Relaxed point defects in In7Cl9 (Pa-3)

Each is one defect in a periodic cell, named by the atoms that it adds and removes. Nearby atoms may have rearranged, and its site needn't be the most stable one. Unless it was free, the lattice is the bulk crystal's, which may come from another functional.

One interstitial H atom (Cl36HIn28, charge +1), relaxed in r2SCAN+rVV10:
65
Lattice="12.0488 0 0 0 12.0488 0 0 0 12.0488" pbc="T T T"
In 6.036 6.029 0.001
Cl 0.03 5.997 0.052
In 0.024 12.029 0.051
Cl 6.653 3.629 0.538
Cl 3.647 5.465 0.631
Cl 11.417 9.623 0.568
Cl 2.407 11.481 0.653
In 4.001 2.197 0.767
In 2.084 8.184 0.862
Cl 10.022 3.993 1.991
Cl 8.08 10.099 1.997
In 8.307 0.998 2.085
In 0.818 3.993 2.137
In 9.861 6.801 2.058
In 5.2 9.977 2.183
Cl 11.479 0.552 2.428
Cl 6.578 6.663 2.391
Cl 5.5 0.667 3.602
In 10.684 9.82 3.56
Cl 0.568 6.664 3.667
In 2.516 1.416 3.776
In 6.958 3.94 3.854
In 3.862 6.872 3.984
Cl 4.053 3.992 4.09
Cl 1.856 10.213 4.213
H 1.061 11.012 5.006
In 10.018 2.199 5.155
In 8.08 8.149 5.216
Cl 9.683 5.488 5.429
Cl 8.415 11.544 5.389
Cl 0.664 3.656 5.538
Cl 5.41 9.676 5.461
In 6.01 0.015 6.006
Cl 6.07 6.075 6.009
Cl 12.043 0.013 6.068
In 0.031 6.058 6.053
Cl 3.63 0.606 6.571
Cl 6.66 2.411 6.582
Cl 11.513 8.435 6.642
Cl 2.439 6.567 6.701
In 3.968 3.755 7.043
In 2.255 9.557 7.454
Cl 10.066 1.996 8.034
In 8.29 5.102 8.132
Cl 8.078 8.008 8.071
In 9.86 11.161 8.083
In 0.892 2.034 8.237
In 5.279 8.073 8.211
Cl 11.506 5.404 8.446
Cl 6.569 11.443 8.402
Cl 5.499 5.418 9.651
Cl 0.522 11.393 9.699
In 6.986 2.088 9.806
In 11.066 8.096 9.821
Cl 4.076 2.033 10.016
In 2.188 5.101 9.958
Cl 1.963 8.002 10.03
In 3.932 11.227 10.031
In 9.972 3.781 11.135
In 8.136 9.889 11.143
Cl 9.672 0.552 11.448
Cl 8.439 6.562 11.445
Cl 0.64 2.376 11.531
Cl 5.406 8.418 11.502
Cl 6.02 12.03 12.023

One interstitial H atom (Cl36HIn28, charge -1), loosely relaxed in r2SCAN+rVV10:
65
Lattice="12.0488 0 0 0 12.0488 0 0 0 12.0488" pbc="T T T"
In 0.002 0.003 0.015
Cl 3.568 5.445 0.504
Cl 6.659 3.8 0.637
Cl 11.433 9.649 0.561
Cl 2.4 11.514 0.604
In 2.062 8.146 0.845
In 3.995 2.234 0.945
Cl 10.175 3.914 2.024
Cl 7.984 10.058 1.987
In 8.18 0.862 2.123
In 5.06 10.001 2.118
In 0.938 3.948 2.186
Cl 6.109 7.1 2.238
Cl 11.513 0.577 2.409
In 9.492 6.817 2.429
H 8.131 5.645 3.221
Cl 5.489 0.606 3.629
In 7.435 3.895 3.638
Cl 0.504 6.586 3.694
In 11 9.728 3.681
In 2.146 0.786 3.927
Cl 4.115 4.039 3.924
In 3.709 6.815 3.961
Cl 1.953 10.01 3.99
In 9.977 2.108 5.163
In 7.992 7.973 5.201
Cl 5.431 9.637 5.381
Cl 8.452 11.452 5.378
Cl 0.692 3.598 5.507
Cl 9.697 5.343 5.6
In 6.065 12.022 6.001
In 0.034 5.978 6.093
Cl 6.067 5.993 6.052
Cl 0.071 12.038 6.1
Cl 3.664 0.493 6.642
Cl 6.69 2.329 6.647
Cl 11.408 8.373 6.577
In 4.029 3.77 6.724
Cl 2.394 6.534 6.76
In 2.048 9.85 6.837
Cl 10.054 1.991 8.031
Cl 8.022 7.994 8.065
In 5.116 8.136 8.145
In 9.88 11.14 8.104
In 0.898 2.053 8.195
In 8.231 5.116 8.238
Cl 6.59 11.373 8.4
Cl 11.507 5.371 8.491
Cl 5.467 5.442 9.63
Cl 0.537 11.396 9.672
In 6.904 2.087 9.882
In 2.203 5.08 9.886
In 11.207 8.068 9.929
In 3.813 11.253 9.918
Cl 4.052 2.076 10.05
Cl 2.008 8.044 10.051
In 10.007 3.884 11.243
In 8.152 9.861 11.177
Cl 5.37 8.538 11.291
Cl 9.682 0.565 11.42
Cl 0.635 2.395 11.5
Cl 8.387 6.648 11.558
Cl 6.07 0.085 12.007
Cl 0.063 5.965 12.008
In 5.949 6.151 11.997

One interstitial H atom (Cl36HIn28, atomic moments summing to 0.8 μB), loosely relaxed in r2SCAN+rVV10:
65
Lattice="12.0488 0 0 0 12.0488 0 0 0 12.0488" pbc="T T T"
In 0.026 0.004 0.006
In 6.047 6.005 0.038
Cl 6.033 12.011 0.031
Cl 6.706 3.595 0.545
Cl 3.664 5.436 0.627
Cl 11.444 9.46 0.619
Cl 2.601 11.384 0.639
In 2.053 8.248 0.788
In 3.976 2.09 0.863
In 8.274 0.781 2.03
Cl 10.042 4.056 1.965
Cl 8.108 10.02 1.952
In 0.858 3.952 2.098
In 9.801 7.101 2.068
In 5.198 10.027 2.122
Cl 6.608 6.581 2.413
Cl 11.421 0.647 2.58
In 7.483 3.776 3.509
Cl 5.47 0.627 3.647
Cl 0.555 6.681 3.599
In 3.515 7.461 3.785
In 11.124 9.975 3.841
In 2.123 0.844 3.966
Cl 1.982 10.023 4.058
Cl 4.199 4.182 4.18
H 4.984 4.967 4.968
In 8.077 8.214 5.149
In 10.054 2.112 5.169
Cl 0.646 3.641 5.444
Cl 9.697 5.525 5.381
Cl 8.429 11.514 5.401
Cl 5.401 9.683 5.532
In 6.035 0.037 6.03
Cl 12.036 0.031 6.016
In 0.052 6.028 6.008
Cl 6.07 6.042 6.051
Cl 6.61 2.412 6.588
Cl 2.43 6.591 6.578
Cl 11.456 8.423 6.595
Cl 3.623 0.537 6.689
In 2.082 9.783 7.098
In 3.811 3.506 7.469
Cl 8.035 8.024 8.025
Cl 10.056 1.966 8.085
In 8.249 5.144 8.072
In 9.894 11.116 8.122
In 0.809 2.02 8.236
In 5.155 8.054 8.22
Cl 11.538 5.402 8.4
Cl 6.621 11.447 8.421
Cl 0.63 11.412 9.468
Cl 5.553 5.374 9.684
In 7.107 2.07 9.8
In 11.152 8.119 9.895
Cl 4.073 1.969 10.039
In 2.129 5.151 10.039
Cl 1.992 8.074 10.032
In 3.861 11.111 9.973
In 9.995 3.838 11.108
In 8.13 9.88 11.104
Cl 9.483 0.621 11.425
Cl 0.666 2.578 11.394
Cl 8.438 6.607 11.448
Cl 5.415 8.401 11.521
Cl 0.047 6.011 12.008
